Relaxed point defects in Ag2CdSnSe2S2 (C2)

Each is one defect in a periodic cell, named by the atoms that it adds and removes. Nearby atoms may have rearranged, and its site needn't be the most stable one. Unless it was free, the lattice is the bulk crystal's, which may come from another functional.

Ge in place of one S atom (Ag12Cd6GeS11Se12Sn6, charge +1, atomic moments summing to 0.7 μB), relaxed in r2SCAN+rVV10:
48
Lattice="4.1672 -8.7172 5.3122 4.1672 8.7172 5.3122 -5.0877 0 10.513" pbc="T T T"
Ag 1.486 -2.734 3.514
Ag 2.33 2.401 3.948
Se -0.509 -1.333 4.501
Cd 4.174 -0.025 5.343
Cd 4.21 5.954 5.372
Se 1.93 -4.184 5.757
Se 2.019 1.32 6.22
Ag -0.109 -0.347 6.909
S -1.921 1.388 7.189
S 4.859 4.272 7.186
S 4.809 -1.607 7.261
Ge 4.63 -6.579 7.531
Sn 2.869 -2.961 7.777
Sn 2.796 -8.468 7.942
Sn 2.961 2.985 7.945
S 1.054 -1.637 8.685
S 1.045 4.252 8.724
Ag -0.985 2.804 8.993
Ag 5.649 -0.135 9.086
Ag -1.257 -2.662 9.183
Se 3.82 -4.846 9.324
Se 3.791 1.576 9.893
Se -3.066 -1.018 10.108
Cd 1.573 -5.887 10.471
Cd 1.691 0.102 10.462
Cd 1.679 5.861 10.656
Se -0.418 -4.28 11.151
Se 6.242 -1.354 11.35
Se -0.371 1.583 11.268
Ag 4.332 2.881 12.15
Ag -2.584 0.493 12.334
S 2.265 -1.542 12.352
Ag 4.371 -2.716 12.586
S 2.375 4.411 12.66
Sn 0.333 -2.807 13.074
Sn 0.319 -8.595 13.247
Sn 0.509 2.989 13.218
S -1.537 -1.391 13.745
S -1.376 4.381 13.895
S 4.873 1.282 13.963
Ag 3.09 -0.448 14.43
Se 1.183 -4.253 14.992
Se 1.193 1.403 15.1
Cd -1.016 -5.595 15.604
Se 3.696 -1.497 16.748
Ag 1.801 2.821 17.227
Ag 1.65 -3.169 17.328
S 2.527 1.41 19.155

Mn in place of one Sn atom (Ag12Cd6MnS12Se12Sn5, charge +3, atomic moments summing to 2.1 μB), relaxed in r2SCAN+rVV10:
48
Lattice="4.1672 -8.7172 5.3122 4.1672 8.7172 5.3122 -5.0877 0 10.513" pbc="T T T"
S 0.488 1.329 1.996
Ag 1.575 2.817 3.645
Ag 1.474 -2.942 3.854
Se -0.511 -1.334 4.407
Cd 4.093 -5.833 5.348
Cd 4.153 5.857 5.345
Se 2.069 1.492 5.942
Se 2.014 -4.304 6.044
Ag 0.07 -0.153 6.641
S -1.862 1.381 7.231
S 4.813 -1.443 7.3
S 4.787 4.317 7.323
Mn 2.901 -8.624 7.947
Sn 2.895 -2.812 7.945
Sn 2.9 2.891 7.939
S 0.979 -1.437 8.59
S 1.009 4.315 8.56
Ag -1.009 -2.889 9.045
Ag -1.016 2.92 9.025
Ag 5.726 -0.155 9.243
Se 3.772 -4.298 9.848
Se -3.008 -1.346 9.861
Se 3.728 1.497 9.938
Cd 1.698 -5.838 10.535
Cd 1.645 5.857 10.54
Cd 1.624 -0.001 10.632
Se -0.405 -4.335 11.205
Se -0.473 1.557 11.23
Se 6.31 -1.328 11.482
Ag 4.325 -2.935 12.044
Ag -2.504 0.1 12.07
Ag 4.215 2.812 12.255
S 2.269 4.343 12.546
S 2.29 -1.525 12.591
Sn 0.351 -8.646 13.194
Sn 0.352 -2.884 13.193
Sn 0.349 2.985 13.197
S -1.585 -1.527 13.801
S -1.566 4.35 13.849
S 5.305 1.319 13.888
Ag 3.201 0.11 14.325
Se 1.106 -4.332 15.177
Se 1.174 1.56 15.165
Cd -0.915 -0.009 15.766
Se 3.713 -1.35 16.524
Ag 1.712 -2.894 17.339
Ag 1.725 2.921 17.373
S 2.564 1.379 19.166

Mn in place of one Sn atom (Ag12Cd6MnS12Se12Sn5, charge +1, atomic moments summing to 2.1 μB), relaxed in r2SCAN+rVV10:
48
Lattice="4.1672 -8.7172 5.3122 4.1672 8.7172 5.3122 -5.0877 0 10.513" pbc="T T T"
S 0.476 1.355 1.947
Ag 1.547 2.736 3.683
Ag 1.49 -2.929 3.862
Se -0.507 -1.319 4.406
Cd 4.111 -5.798 5.306
Cd 4.127 5.878 5.329
Se 2.015 -4.302 6.038
Se 2.079 1.512 5.99
Ag 0.033 -0.142 6.659
S -1.884 1.396 7.241
S 4.817 -1.472 7.307
S 4.793 4.352 7.307
Mn 2.897 -8.605 7.944
Sn 2.899 -2.816 7.942
Sn 2.898 2.955 7.942
S 0.981 -1.472 8.576
S 1.003 4.35 8.583
Ag -0.963 2.88 9.045
Ag -1.031 -2.941 9.068
Ag 5.753 -0.152 9.239
Se 3.776 -4.301 9.843
Se -3.014 -1.347 9.865
Se 3.718 1.513 9.894
Cd 1.677 -5.796 10.567
Cd 1.61 0.02 10.578
Cd 1.674 5.878 10.558
Se -0.43 -4.317 11.25
Se -0.48 1.536 11.272
Se 6.306 -1.328 11.486
Ag 4.303 -2.936 12.03
Ag -2.531 0.066 12.102
Ag 4.247 2.74 12.202
S 2.281 4.322 12.523
S 2.277 -1.505 12.554
Sn 0.351 -8.652 13.197
Sn 0.35 -2.853 13.194
Sn 0.352 3.003 13.197
S -1.574 -1.501 13.839
S 5.31 1.349 13.933
S -1.573 4.324 13.877
Ag 3.233 0.053 14.297
Se 1.133 -4.315 15.142
Se 1.191 1.536 15.118
Cd -0.9 0.02 15.818
Se 3.725 -1.356 16.531
Ag 1.733 -2.947 17.329
Ag 1.664 2.876 17.347
S 2.581 1.39 19.151

Mn in place of one Sn atom (Ag12Cd6MnS12Se12Sn5, charge -1, atomic moments summing to 3.7 μB), relaxed in r2SCAN+rVV10:
48
Lattice="4.1672 -8.7172 5.3122 4.1672 8.7172 5.3122 -5.0877 0 10.513" pbc="T T T"
S 0.6 1.348 1.959
Ag 1.604 2.736 3.732
Ag 1.469 -2.952 3.858
Se -0.451 -1.249 4.463
Cd 4.125 0.06 5.285
Cd 4.079 5.979 5.349
Cd 4.151 -5.835 5.376
Se 2.042 -4.315 6.041
Se 2.037 1.52 6.049
Ag 0.02 -0.175 6.758
S 4.784 -1.481 7.237
S -1.898 1.431 7.236
S 4.79 4.365 7.261
Mn 2.895 -8.524 7.946
Sn 2.897 -2.836 7.94
Sn 2.899 3.003 7.941
S 1.01 -1.483 8.645
S 1.011 4.371 8.621
Ag -1.001 -2.983 9.049
Ag 5.762 -0.182 9.137
Ag -0.945 2.857 9.061
Se 3.746 -4.319 9.833
Se -2.995 -1.37 9.809
Se 3.757 1.523 9.839
Cd 1.637 -5.833 10.505
Cd 1.72 5.983 10.533
Cd 1.671 0.056 10.598
Se -0.441 -4.323 11.263
Se -0.437 1.521 11.29
Se 6.255 -1.259 11.426
Ag 4.321 -2.959 12.018
Ag -2.488 -0.042 12.069
Ag 4.199 2.738 12.157
S 2.271 -1.531 12.537
S 2.261 4.346 12.485
Sn 0.353 -8.623 13.199
Sn 0.351 -2.862 13.196
Sn 0.355 3.029 13.194
S -1.564 -1.527 13.859
S 5.185 1.344 13.932
S -1.549 4.346 13.906
Ag 3.186 -0.053 14.333
Se 1.14 -4.325 15.131
Se 1.145 1.524 15.101
Se 3.704 -1.378 16.591
Ag 1.697 -2.992 17.345
Ag 1.654 2.845 17.336
S 2.598 1.421 19.164

Mn in place of one Sn atom (Ag12Cd6MnS12Se12Sn5, charge -3, atomic moments summing to 3.8 μB), relaxed in r2SCAN+rVV10:
48
Lattice="4.1672 -8.7172 5.3122 4.1672 8.7172 5.3122 -5.0877 0 10.513" pbc="T T T"
S 0.615 1.417 1.961
Ag 1.598 2.799 3.734
Ag 1.449 -2.968 3.807
Se -0.465 -1.325 4.482
Cd 4.106 0.071 5.303
Cd 4.177 -5.812 5.395
Cd 4.098 5.966 5.355
Se 2.072 -4.302 6.006
Se 2.022 1.522 6.041
Ag 0.01 -0.184 6.741
S 4.8 -1.458 7.239
S -1.895 1.441 7.207
S 4.828 4.325 7.214
Mn 2.892 -8.548 7.94
Sn 2.898 -2.836 7.942
Sn 2.901 3.012 7.942
S 0.996 -1.46 8.649
S 0.974 4.327 8.669
Ag -0.986 -2.979 9.039
Ag -0.987 2.808 9.078
Ag 5.777 -0.186 9.154
Se -2.984 -1.38 9.809
Se 3.772 1.523 9.845
Se 3.723 -4.32 9.866
Cd 1.611 -5.817 10.485
Cd 1.697 5.969 10.531
Cd 1.69 0.07 10.584
Se -0.449 -4.299 11.274
Se -0.439 1.486 11.302
Se 6.256 -1.338 11.406
Ag 4.333 -2.992 12.061
Ag -2.531 -0.057 12.089
Ag 4.212 2.81 12.145
S 2.288 -1.52 12.512
S 2.251 4.36 12.485
Sn 0.353 -8.614 13.2
Sn 0.353 -2.821 13.197
Sn 0.357 3.018 13.198
S -1.578 -1.512 13.883
S 5.164 1.411 13.921
S -1.539 4.359 13.91
Ag 3.226 -0.071 14.315
Se 1.156 -4.304 15.118
Se 1.148 1.486 15.096
Se 3.687 -1.387 16.597
Ag 1.7 2.804 17.317
Ag 1.677 -2.992 17.356
S 2.597 1.436 19.192

Mn in place of one Sn atom (Ag12Cd6MnS12Se12Sn5, charge -2, atomic moments summing to 4.5 μB), relaxed in r2SCAN+rVV10:
48
Lattice="4.1672 -8.7172 5.3122 4.1672 8.7172 5.3122 -5.0877 0 10.513" pbc="T T T"
S 0.627 1.424 1.958
Ag 1.619 2.779 3.741
Ag 1.458 -2.967 3.838
Se -0.465 -1.324 4.489
Cd 4.09 0.071 5.292
Cd 4.187 -5.81 5.39
Cd 4.097 5.967 5.352
Se 2.067 -4.31 6.029
Se 2.011 1.53 6.056
Ag 0.005 -0.2 6.753
S 4.769 -1.475 7.236
S -1.909 1.434 7.219
S 4.806 4.331 7.242
Mn 2.895 -8.537 7.941
Sn 2.896 -2.854 7.94
Sn 2.899 3.007 7.94
S 0.995 4.333 8.644
S 1.026 -1.475 8.65
Ag -0.979 -2.983 9.039
Ag 5.781 -0.204 9.14
Ag -0.969 2.819 9.071
Se 3.724 -4.314 9.848
Se -2.98 -1.369 9.798
Se 3.784 1.534 9.829
Cd 1.602 -5.81 10.49
Cd 1.702 5.969 10.535
Cd 1.707 0.07 10.593
Se -0.458 -4.289 11.282
Se -0.428 1.495 11.297
Se 6.261 -1.333 11.4
Ag 4.331 -2.981 12.04
Ag -2.524 -0.05 12.077
Ag 4.18 2.78 12.144
S 2.283 -1.519 12.53
S 2.234 4.353 12.497
Sn 0.352 -8.62 13.198
Sn 0.352 -2.823 13.197
Sn 0.353 3.009 13.197
S -1.574 -1.514 13.865
S 5.159 1.418 13.927
S -1.525 4.355 13.9
Ag 3.223 -0.06 14.322
Se 1.163 -4.291 15.11
Se 1.136 1.495 15.097
Se 3.687 -1.377 16.603
Ag 1.679 2.813 17.322
Ag 1.676 -2.993 17.354
S 2.61 1.43 19.179

Mn in place of one Sn atom (Ag12Cd6MnS12Se12Sn5, atomic moments summing to 2.9 μB), loosely relaxed in r2SCAN+rVV10:
48
Lattice="4.1672 -8.7172 5.3122 4.1672 8.7172 5.3122 -5.0877 0 10.513" pbc="T T T"
S 0.498 1.336 2.002
Ag 1.586 2.741 3.716
Ag 1.482 -2.94 3.854
Se -0.461 -1.253 4.453
Cd 4.11 -5.817 5.366
Cd 4.094 5.939 5.351
Se 2.022 -4.3 6.046
Se 2.073 1.513 6.024
Ag 0.047 -0.151 6.738
S 4.801 -1.488 7.245
S -1.89 1.418 7.226
S 4.791 4.36 7.283
Mn 2.897 -8.611 7.94
Sn 2.896 -2.82 7.94
Sn 2.899 2.978 7.942
S 0.992 -1.486 8.635
S 1.008 4.36 8.602
Ag -1.03 -2.97 9.062
Ag -0.955 2.863 9.052
Ag 5.733 -0.155 9.15
Se 3.766 -4.3 9.832
Se -3.012 -1.35 9.842
Se 3.724 1.516 9.866
Cd 1.679 -5.816 10.513
Cd 1.706 5.94 10.531
Cd 1.627 0.045 10.597
Se -0.426 -4.34 11.249
Se -0.479 1.532 11.292
Se 6.26 -1.263 11.43
Ag 4.308 -2.944 12.031
Ag -2.532 0.009 12.095
Ag 4.217 2.738 12.18
S 2.266 -1.522 12.549
S 2.273 4.339 12.493
Sn 0.352 -8.623 13.196
Sn 0.35 -2.878 13.195
Sn 0.356 3.024 13.195
S -1.564 -1.518 13.844
S 5.291 1.321 13.889
S -1.557 4.339 13.903
Ag 3.228 -0.002 14.305
Se 1.126 -4.339 15.144
Se 1.189 1.534 15.101
Cd -0.919 0.047 15.797
Se 3.72 -1.36 16.556
Ag 1.728 -2.979 17.336
Ag 1.659 2.856 17.346
S 2.59 1.41 19.172
